Relaxed structures from a DFT study of an ordered monolayer of the carboxylic acid C12H24O2 (R-COOH → RCOO* + H*, R = undecyl, H* on a surface anion) on bare monoclinic HfO2(-111)

They can include metastable forms, forms that only their symmetry keeps from distorting, and reference structures, such as a clean host or a free molecule. Many lattices were held, and may come from another functional. Learned potentials proposed many of the starting structures, and made any amorphous part.

A slab (24 C, 48 H, 12 Hf and 28 O atoms), relaxed in rev-vdW-DF2 with the first 12 atoms held:
112
Lattice="6.2653 3.6776 0 -5.6051 3.6776 0 0 0 42" pbc="T T F"
O -3.946 3.174 1
O 4.985 4.093 1.448
O -1.22 4.177 1.553
Hf -2.428 2.306 1.904
O 2.559 4.306 1.949
O 1.771 1.988 2.136
Hf 3.791 2.556 2.16
Hf 0.645 3.773 2.445
Hf -5.026 3.994 2.425
O 0.221 5.776 2.943
O -0.571 2.208 3.154
O -3.358 3.061 3.492
O 3.737 2.909 4.126
O 1.034 3.855 4.504
O 0.228 0.268 4.739
Hf -0.121 5.711 5.055
O -1.39 4.098 5.201
Hf -0.282 2.262 5.289
Hf -3.334 3.5 5.48
O -2.213 1.679 5.575
Hf 2.786 3.779 5.75
O 1.781 1.829 6.009
O 1.642 5.604 6.274
O 4.46 2.852 6.63
O -0.234 2.697 7.332
O -2.98 3.627 7.663
O 2.419 3.667 7.862
Hf 1.455 1.721 8.119
O 0.187 0.137 8.257
Hf 1.971 5.676 8.419
Hf 4.51 3.296 8.648
O 0.018 5.079 8.695
Hf -1.253 3.475 8.961
O -2.285 1.589 9.075
O -2.434 5.367 9.435
O 0.486 2.507 9.784
H -2.657 5.344 10.49
O 1.759 6.174 10.492
H 0.481 2.279 10.73
O 5.229 3.228 10.714
O -1.424 3.457 11.176
C 0.721 6.476 11.189
O -2.878 5.042 11.854
C -2.084 4.075 12.087
H 1.143 4.144 12.534
H 2.631 5.077 12.58
C 0.837 6.281 12.676
C 1.622 5.013 13.023
H -4.917 3.497 13.082
H -0.179 6.272 13.103
H -1.528 1.543 13.341
H -0.056 2.511 13.415
C -1.886 3.673 13.538
C -1.071 2.415 13.841
H -2.892 3.598 13.989
H -1.429 4.55 14.035
H 2.054 2.645 14.393
H 3.527 3.604 14.463
C 1.715 4.777 14.526
C 2.508 3.524 14.888
H 0.696 4.704 14.957
H 2.174 5.659 15.013
H 5.622 3.72 15.33
H 0.838 1.003 15.366
C -0.98 2.183 15.357
C -0.187 0.943 15.78
H -2.003 2.113 15.775
H -0.53 3.076 15.832
H -2.693 4.835 16.324
C 2.596 3.297 16.395
H -1.204 5.782 16.356
C 3.381 2.047 16.785
H 1.574 3.233 16.816
H 3.056 4.183 16.874
C -0.111 0.765 17.3
H -3.916 3.24 17.322
H 0.859 5.978 17.288
H 5.128 4.398 17.712
C 1.324 6.875 17.738
H 0.351 1.663 17.752
H -1.828 3.381 18.222
H -0.333 4.314 18.257
C -2.126 5.522 18.296
H 2.46 1.797 18.724
C -1.352 4.265 18.688
H 3.954 2.731 18.755
H 1.704 4.544 19.194
H 3.2 5.474 19.228
C 1.408 6.686 19.257
H -4.384 3.896 19.717
C 2.181 5.427 19.659
H 0.386 6.64 19.679
H -0.968 1.91 20.096
H 0.531 2.832 20.12
C -1.251 4.048 20.197
C -0.479 2.782 20.567
H -2.268 4.001 20.631
H -0.768 4.926 20.666
H 2.564 3.06 21.059
H 4.068 3.978 21.085
C 2.287 5.201 21.17
C 3.057 3.928 21.533
H -3.491 2.398 21.642
H 1.272 5.155 21.607
C -0.367 2.559 22.073
H 0.197 1.642 22.31
H -1.363 2.47 22.534
H 0.144 3.403 22.561
C 3.18 3.682 23.036
H 3.742 2.757 23.245
H 2.191 3.584 23.509
H 3.705 4.511 23.538

A slab (24 C, 48 H, 12 Hf and 28 O atoms), relaxed in rev-vdW-DF2 with the first 12 atoms held:
112
Lattice="6.2653 3.6776 0 -5.6051 3.6776 0 0 0 42" pbc="T T F"
O -3.946 3.174 1
O 4.985 4.093 1.448
O -1.22 4.177 1.553
Hf -2.428 2.306 1.904
O 2.559 4.306 1.949
O 1.771 1.988 2.136
Hf 3.791 2.556 2.16
Hf 0.645 3.773 2.445
Hf -5.026 3.994 2.425
O 0.221 5.776 2.943
O -0.571 2.208 3.154
O -3.358 3.061 3.492
O 3.726 2.89 4.124
O 1.03 3.836 4.507
O 0.24 0.28 4.735
Hf -0.12 5.707 5.043
O -1.385 4.099 5.246
Hf -0.28 2.254 5.305
O -2.222 1.68 5.54
Hf -3.339 3.495 5.485
Hf 2.783 3.788 5.742
O 1.796 1.82 6.077
O 1.621 5.608 6.258
O 4.495 2.903 6.599
O -0.278 2.627 7.354
O -3.001 3.484 7.678
O 2.466 3.741 7.846
Hf 1.456 1.72 8.187
O 0.209 0.131 8.382
Hf 1.932 5.679 8.444
Hf 4.49 3.184 8.62
O 0.014 5.078 8.573
Hf -1.269 3.571 8.925
O -2.378 5.382 9.233
O 3.95 5.192 9.327
O 0.494 2.634 9.795
H -2.263 1.615 10.308
O 1.696 5.949 10.554
O 5.242 3.179 10.711
H 0.606 2.762 10.763
O -1.827 3.4 10.933
C 0.739 6.485 11.234
C -1.407 4.013 12.021
H 3.537 2.316 12.066
H -3.374 4.829 12.193
O -0.286 3.785 12.508
C -2.364 5.053 12.568
C 0.936 6.649 12.72
H -0.066 1.431 12.878
H -4.247 3.002 12.924
H 4.744 4.132 12.989
H 0.571 5.703 13.165
C -0.465 0.496 13.308
H 2.869 3.706 13.986
H 1.409 2.736 14.06
C -2.363 5.256 14.08
H -1.324 5.348 14.442
C 2.43 2.814 14.473
H -2.777 4.359 14.578
C -0.411 0.582 14.835
H -0.728 2.716 14.91
H -2.21 1.767 14.964
H 0.641 0.627 15.176
H 5.434 3.337 15.279
C -1.172 1.805 15.352
H 0.546 4.234 15.929
H 2.031 5.186 15.881
C 2.353 3.045 15.98
H 3.376 3.114 16.399
C 1.565 4.301 16.357
H 1.892 2.163 16.465
C -1.216 1.944 16.874
H -3.013 3.145 16.911
H -1.523 4.085 16.88
H -0.184 1.985 17.273
C -1.987 3.186 17.327
H 4.593 4.718 17.32
H -0.325 5.727 17.84
H 1.169 6.663 17.808
C 1.472 4.519 17.867
H 1.003 3.633 18.334
H 2.494 4.572 18.29
C 0.696 5.774 18.267
C -2.071 3.365 18.844
H -3.861 4.579 18.816
H -2.364 5.508 18.795
H -2.546 2.474 19.296
H -1.049 3.406 19.267
C -2.843 4.621 19.252
H -0.341 0.759 19.746
H 4.423 3.514 19.764
C 0.604 5.969 19.781
C 5.442 3.548 20.195
H 0.126 5.081 20.237
H 1.625 6.008 20.206
H 0.876 2.383 20.673
H 2.379 3.297 20.664
C -2.954 4.833 20.763
C 1.882 2.427 21.13
H -3.445 3.957 21.226
H -1.941 4.875 21.205
H -1.185 2.221 21.734
C 5.346 3.73 21.71
H 3.558 4.984 21.733
H 0.101 0.075 22.136
C -1.676 1.315 22.124
H -0.746 6.52 22.152
C 1.751 2.657 22.635
H 1.196 3.584 22.853
H 1.217 1.826 23.122
H 2.74 2.741 23.113
H -1.736 1.413 23.219

A slab (24 C, 48 H, 12 Hf and 28 O atoms), relaxed in rev-vdW-DF2 with the first 12 atoms held:
112
Lattice="6.2653 3.6776 0 -5.6051 3.6776 0 0 0 42" pbc="T T F"
O -3.946 3.174 1
O 4.985 4.093 1.448
O -1.22 4.177 1.553
Hf -2.428 2.306 1.904
O 2.559 4.306 1.949
O 1.771 1.988 2.136
Hf 3.791 2.556 2.16
Hf 0.645 3.773 2.445
Hf -5.026 3.994 2.425
O 0.221 5.776 2.943
O -0.571 2.208 3.154
O -3.358 3.061 3.492
O 3.722 2.882 4.126
O 1.028 3.832 4.508
O 0.242 0.277 4.736
Hf -0.124 5.706 5.05
Hf -0.28 2.25 5.301
O -1.383 4.097 5.269
O -2.226 1.675 5.508
Hf -3.338 3.477 5.483
Hf 2.785 3.79 5.745
O 1.806 1.81 6.071
O 1.619 5.602 6.264
O 4.504 2.934 6.598
O -0.294 2.573 7.355
O -3.012 3.434 7.688
O 2.481 3.744 7.857
Hf 1.456 1.67 8.154
O -5.404 3.788 8.467
O -0.021 5.07 8.486
Hf 1.907 5.656 8.479
Hf 4.461 3.175 8.634
Hf -1.252 3.554 8.94
O -2.402 5.34 9.21
O -2.346 1.552 9.454
O 0.553 2.639 9.736
H 3.926 5.206 10.451
O 1.522 5.749 10.592
H 0.696 2.674 10.696
O 5.103 3.051 10.713
O -1.362 3.665 11.008
C 0.514 6.198 11.264
H 3.166 1.958 12.009
C -2.249 3.498 11.965
H 1.643 1.045 12.052
O -2.524 2.373 12.405
C -2.93 4.759 12.46
C 0.542 6.107 12.773
H -0.448 0.869 13.034
H 0.067 5.139 13.035
H 4.355 3.609 13.052
H 1.594 6.035 13.092
C 5.394 3.599 13.416
H 0.823 2.423 13.997
H 2.33 3.346 13.973
C -3.002 4.875 13.981
C 1.848 2.452 14.416
H -3.477 3.972 14.401
H -1.975 4.897 14.396
C 5.389 3.647 14.945
H -1.154 2.111 15.008
H 3.616 4.88 15.015
H -5.446 3.654 15.337
C -1.629 1.211 15.44
H -0.686 6.411 15.356
C 1.77 2.615 15.932
H -0.005 3.849 15.935
H 1.505 4.761 15.923
H 1.287 1.723 16.374
H 2.795 2.639 16.351
C 1.016 3.871 16.363
H -3.49 2.607 16.925
H -1.981 3.518 16.917
C -1.715 1.369 16.958
H -0.697 1.394 17.393
C -2.475 2.635 17.368
H 4.058 4.161 17.403
C 0.926 4.031 17.88
H -0.848 5.267 17.887
H 0.661 6.177 17.882
H 0.439 3.137 18.314
H 1.948 4.049 18.306
C 0.172 5.285 18.318
H -4.365 4.079 18.808
H -2.855 4.987 18.804
C -2.593 2.839 18.879
H -1.581 2.87 19.326
C -3.354 4.111 19.26
H 3.174 5.639 19.332
H 3.914 3.015 19.827
H 5.427 3.918 19.827
C 0.078 5.448 19.836
C 4.932 3.031 20.263
H -0.414 4.558 20.272
H 1.098 5.465 20.266
H 0.358 1.899 20.663
H 1.871 2.798 20.664
C -3.485 4.331 20.768
C 1.362 1.933 21.127
H -3.992 3.461 21.226
H -2.477 4.361 21.224
H -1.689 1.694 21.809
C 4.829 3.202 21.78
H 3.048 4.465 21.801
C 4.078 4.467 22.195
H -1.272 5.991 22.212
H 0.241 6.891 22.212
C 1.223 2.164 22.631
H 0.674 3.095 22.848
H 0.68 1.336 23.114
H 2.21 2.239 23.115
H 4.015 4.563 23.29

A slab (12 C, 24 H, 12 Hf and 26 O atoms), relaxed in rev-vdW-DF2 with the first 12 atoms held:
74
Lattice="6.2653 3.6776 0 -5.6051 3.6776 0 0 0 42" pbc="T T F"
O -3.946 3.174 1
O 4.985 4.093 1.448
O -1.22 4.177 1.553
Hf -2.428 2.306 1.904
O 2.559 4.306 1.949
O 1.771 1.988 2.136
Hf 3.791 2.556 2.16
Hf 0.645 3.773 2.445
Hf -5.026 3.994 2.425
O 0.221 5.776 2.943
O -0.571 2.208 3.154
O -3.358 3.061 3.492
O 3.733 2.902 4.125
O 1.035 3.856 4.503
O 0.229 0.273 4.739
Hf -0.109 5.704 5.03
O -1.388 4.1 5.204
Hf -0.286 2.262 5.315
Hf -3.338 3.507 5.489
O -2.218 1.675 5.582
Hf 2.76 3.787 5.745
O 1.782 1.823 6.044
O 1.626 5.616 6.287
O 4.481 2.858 6.598
O -0.217 2.744 7.34
O -2.989 3.585 7.651
O 2.406 3.684 7.829
Hf 1.487 1.728 8.194
O 0.221 0.133 8.428
Hf 4.503 3.224 8.54
Hf 2.038 5.678 8.457
Hf -1.265 3.536 8.943
O 0.102 5.115 8.865
O -2.203 1.507 9.009
O -2.343 5.395 9.285
O 0.467 2.579 9.85
O -4.026 2.649 10.515
H 0.354 2.099 10.688
O -1.916 3.219 11.052
C -3.021 2.645 11.315
H 3.717 3.74 11.459
H -1.224 0.823 12.371
C 3.97 4.226 12.421
H -0.9 5.278 12.476
C 3.13 5.509 12.577
H 2.073 5.252 12.742
H -2.765 2.41 13.438
H 2.703 2.832 13.473
H -0.141 3.069 13.464
C 3.738 3.217 13.543
C -0.88 5.73 13.487
H 0.145 6.122 13.635
H -2.188 4.254 14.359
H 0.631 0.837 14.454
C -0.162 3.496 14.487
H 3.813 3.721 14.527
C -1.167 4.646 14.524
H 0.853 3.896 14.673
H -1.46 1.968 15.309
H 2.005 5.957 15.393
C 0.577 1.262 15.477
C -0.455 2.388 15.499
H -1.178 5.092 15.539
H 1.58 1.683 15.683
H 5.544 3.404 16.283
C 1.977 6.365 16.421
H -0.498 2.821 16.518
C -5.317 3.817 16.475
H -3.283 3.105 16.61
H 0.701 4.796 17.24
H 2.44 4.424 17.318
C 1.698 5.234 17.41
H 0.256 0.56 17.499
H 1.727 5.6 18.449

A slab (12 C, 24 H, 12 Hf and 26 O atoms), relaxed in rev-vdW-DF2 with the first 12 atoms held:
74
Lattice="6.2653 3.6776 0 -5.6051 3.6776 0 0 0 42" pbc="T T F"
O -3.946 3.174 1
O 4.985 4.093 1.448
O -1.22 4.177 1.553
Hf -2.428 2.306 1.904
O 2.559 4.306 1.949
O 1.771 1.988 2.136
Hf 3.791 2.556 2.16
Hf 0.645 3.773 2.445
Hf -5.026 3.994 2.425
O 0.221 5.776 2.943
O -0.571 2.208 3.154
O -3.358 3.061 3.492
O 3.733 2.903 4.126
O 1.035 3.855 4.503
O 0.23 0.273 4.739
Hf -0.109 5.704 5.031
O -1.388 4.1 5.204
Hf -0.285 2.261 5.312
Hf -3.338 3.505 5.489
O -2.217 1.674 5.58
Hf 2.76 3.788 5.745
O 1.784 1.822 6.044
O 1.626 5.615 6.287
O 4.48 2.859 6.6
O -0.216 2.742 7.335
O -2.988 3.578 7.653
O 2.404 3.688 7.83
Hf 1.485 1.729 8.19
O 0.22 0.133 8.418
Hf 4.501 3.227 8.543
Hf 2.042 5.678 8.465
Hf -1.261 3.539 8.936
O 0.107 5.117 8.873
O -2.209 1.503 9.037
O -2.345 5.397 9.272
O 0.455 2.569 9.85
O -4.053 2.704 10.524
H 0.304 2.064 10.668
O -1.935 3.305 11.02
C -3.097 2.911 11.352
H 1.632 1.749 12.397
C -3.367 2.675 12.818
H 1.858 6.017 12.935
H -2.703 1.847 13.134
C 1.538 1.386 13.44
H 0.668 4.082 13.357
H -2.056 4.259 13.475
H 0.5 1.016 13.56
C -3.085 3.914 13.674
H 2.777 2.988 14.197
C 1.784 2.545 14.406
C 0.723 3.643 14.372
H -0.02 6.362 14.399
H -0.271 3.194 14.562
H -3.125 3.62 14.738
H 2.017 5.132 15.255
H 1.845 2.142 15.437
C 0.996 4.734 15.409
C 0.001 5.893 15.403
H -1.297 1.272 15.492
H -1.02 5.509 15.579
H -4.901 3.641 16.29
H 1.006 4.275 16.418
C 4.982 4.463 16.487
C 0.334 6.95 16.457
H -1.819 3.566 16.624
H 3.95 4.106 16.667
H 0.132 2.152 17.38
H 0.345 6.47 17.455
C -0.908 1.817 17.553
C -1.84 3.027 17.585
H -2.883 2.72 17.77
H -1.555 3.741 18.373
H -0.907 1.324 18.543

A slab (12 C, 24 H, 12 Hf and 26 O atoms), relaxed in rev-vdW-DF2 with the first 12 atoms held:
74
Lattice="6.2653 3.6776 0 -5.6051 3.6776 0 0 0 42" pbc="T T F"
O -3.946 3.174 1
O 4.985 4.093 1.448
O -1.22 4.177 1.553
Hf -2.428 2.306 1.904
O 2.559 4.306 1.949
O 1.771 1.988 2.136
Hf 3.791 2.556 2.16
Hf 0.645 3.773 2.445
Hf -5.026 3.994 2.425
O 0.221 5.776 2.943
O -0.571 2.208 3.154
O -3.358 3.061 3.492
O 3.733 2.906 4.125
O 1.035 3.856 4.503
O 0.229 0.274 4.739
Hf -0.11 5.705 5.031
O -1.389 4.1 5.2
Hf -0.286 2.263 5.311
Hf -3.339 3.506 5.489
O -2.216 1.675 5.584
Hf 2.76 3.79 5.744
O 1.783 1.824 6.042
O 1.626 5.616 6.288
O 4.475 2.854 6.6
O -0.213 2.753 7.335
O -2.984 3.579 7.649
O 2.406 3.694 7.83
Hf 1.487 1.731 8.186
O 0.214 0.14 8.386
Hf 4.5 3.233 8.543
Hf 2.041 5.687 8.464
Hf -1.258 3.541 8.936
O 0.112 5.126 8.892
O -2.216 1.507 9.053
O -2.343 5.398 9.267
O 0.458 2.564 9.85
O -4.058 2.804 10.502
H 0.314 2.054 10.665
O -1.925 3.334 11.022
C -3.124 3.056 11.343
H 4.145 4.299 12.483
C -3.489 3.074 12.809
H 1.783 6.293 12.925
H -3.581 4.142 13.09
H -1.457 2.84 13.485
C 3.883 4.555 13.529
H -0.429 5.704 13.471
C -2.445 2.397 13.697
H 2.88 4.122 13.708
H -0.362 0.643 14.26
C 4.894 3.927 14.489
C -0.671 6.076 14.487
H 0.66 3.606 14.559
H -1.68 5.681 14.721
H -2.674 2.63 14.753
H 1.341 5.938 15.269
H 4.67 4.273 15.518
C 0.339 5.531 15.5
C 0.416 4.006 15.564
H 1.72 1.542 15.686
H -0.58 3.598 15.819
H 2.445 3.887 16.312
H 0.086 5.922 16.505
C 1.443 3.498 16.577
C 1.502 1.974 16.684
H -2.821 3.146 16.87
H 0.504 1.587 16.968
H -2.063 5.518 17.382
H 1.208 3.922 17.574
C -3.062 5.156 17.689
C -3.036 3.635 17.835
H -4.01 3.253 18.185
H -2.268 3.307 18.552
H 2.341 1.94 18.673

A slab (12 Hf and 24 O atoms), relaxed in rev-vdW-DF2 with the first 12 atoms held:
36
Lattice="6.2653 3.6776 0 -5.6051 3.6776 0 0 0 42" pbc="T T F"
O -3.946 3.174 1
O 4.985 4.093 1.448
O -1.22 4.177 1.553
Hf -2.428 2.306 1.904
O 2.559 4.306 1.949
O 1.771 1.988 2.136
Hf 3.791 2.556 2.16
Hf 0.645 3.773 2.445
Hf -5.026 3.994 2.425
O 0.221 5.776 2.943
O -0.571 2.208 3.154
O -3.358 3.061 3.492
O 3.735 2.894 4.135
O 1.032 3.861 4.501
O 0.224 0.261 4.74
Hf -0.121 5.702 5.034
O -1.392 4.106 5.203
Hf -0.287 2.243 5.28
Hf -3.335 3.535 5.506
O -2.23 1.67 5.585
Hf 2.765 3.752 5.752
O 1.759 1.839 6.045
O 1.612 5.594 6.287
O 4.513 2.881 6.653
O -0.265 2.714 7.295
O -3.049 3.571 7.629
O 2.425 3.677 7.846
Hf 1.998 5.683 8.341
Hf 1.403 1.784 8.361
Hf 4.457 3.217 8.629
O -5.395 3.79 8.647
O 0.084 5.147 8.841
Hf -1.197 3.469 8.89
O -2.405 1.602 9.242
O -2.343 5.356 9.346
O 0.326 2.602 9.795
